Relaxed surfaces of HoTaO4 (C2/c)

Miller indices refer to the conventional cell with roughly a = 7.0 Å, b = 10.9 Å, c = 5.1 Å, beta = 130.8°. A slab's termination, or an adsorbate's site, needn't be the most stable one. Unless it was free, the lattice is the bulk crystal's, which may come from another functional.

A (110) slab (6 Ho, 24 O and 6 Ta atoms), relaxed in r2SCAN:
36
Lattice="5.0469 0 0 2.2697 6.0628 0 0 0 28.3467" pbc="T T F"
O 0.559 0.78 7.529
Ho 4.171 2.487 7.986
O 5.056 4.576 8.152
O 2.604 4.065 8.449
Ta 3.759 5.881 8.796
O 2.808 1.201 9.08
O 5.203 2.503 9.792
Ta 6.355 4.03 9.886
O 2.54 5.82 10.333
O 5.096 5.204 10.772
O 2.452 3.236 11.146
Ho 3.757 1.289 11.199
Ho 3.544 4.776 12.417
O 4.853 2.852 12.463
O 2.224 0.902 12.868
O 4.753 0.275 13.139
Ta 1.002 2.161 13.698
O 2.183 3.578 13.925
O 4.627 4.778 14.422
Ta 3.537 0.134 14.649
O 4.834 2.019 15.208
O 2.316 1.392 15.479
Ho 3.265 3.581 15.93
O 7.003 5.505 15.883
Ho 0.782 1.005 17.148
O 4.357 5.121 17.201
O 1.713 3.153 17.575
O 4.269 2.537 18.014
Ta 5.501 4.327 18.461
O 6.654 5.854 18.555
O 1.732 1.093 19.267
Ta 3.05 2.475 19.55
O 4.205 4.292 19.897
O 1.753 3.78 20.195
Ho 2.638 5.87 20.361
O 3.981 1.514 20.818

A (110) slab (10 Ho, 40 O and 10 Ta atoms), relaxed in r2SCAN with the first 24 atoms held:
60
Lattice="5.0469 0 0 2.2697 6.0628 0 0 0 37.8449" pbc="T T F"
O 4.631 4.777 14.417
Ta 3.531 0.146 14.657
O 4.814 2.014 15.18
O 2.29 1.396 15.478
Ho 3.278 3.589 15.923
O 6.972 5.507 15.928
Ho 0.754 0.999 17.173
O 4.377 5.144 17.168
O 1.742 3.192 17.617
O 4.265 2.574 17.916
Ta 5.548 4.442 18.439
O 6.718 5.874 18.679
O 1.854 1.008 19.166
Ta 3.024 2.44 19.406
O 4.306 4.308 19.929
O 1.783 3.69 20.227
O 4.194 1.738 20.677
Ho 2.77 5.883 20.672
O 1.6 1.375 21.917
Ho 5.294 3.293 21.922
O 6.281 5.486 22.367
O 3.758 4.868 22.665
Ta 2.77 0.673 23.188
O 3.941 2.105 23.428
O 0.556 0.776 7.527
Ho 4.169 2.485 7.983
O 5.052 4.574 8.15
O 2.6 4.062 8.449
Ta 3.757 5.879 8.795
O 2.806 1.198 9.079
O 5.203 2.498 9.788
Ta 6.354 4.024 9.886
O 2.542 5.817 10.334
O 5.097 5.201 10.771
O 2.453 3.232 11.145
Ho 3.759 1.284 11.198
Ho 3.545 4.774 12.416
O 4.855 2.85 12.454
O 2.226 0.901 12.869
O 4.751 0.268 13.148
Ta 1.004 2.163 13.693
O 2.182 3.583 13.925
O 1.343 3.299 23.92
Ta 2.521 4.719 24.152
O 1.551 0.551 24.696
O 6.345 5.981 24.976
Ho 5.027 2.108 25.429
O 3.716 4.032 25.391
Ho 4.813 5.598 26.647
O 6.119 3.65 26.7
O 3.474 1.681 27.074
O 0.983 1.065 27.511
Ta 2.218 2.858 27.959
O 3.369 4.384 28.057
O 5.765 5.684 28.766
Ta 4.814 1.003 29.049
O 5.971 2.82 29.396
O 3.519 2.308 29.695
Ho 4.403 4.397 29.862
O 0.699 0.043 30.318
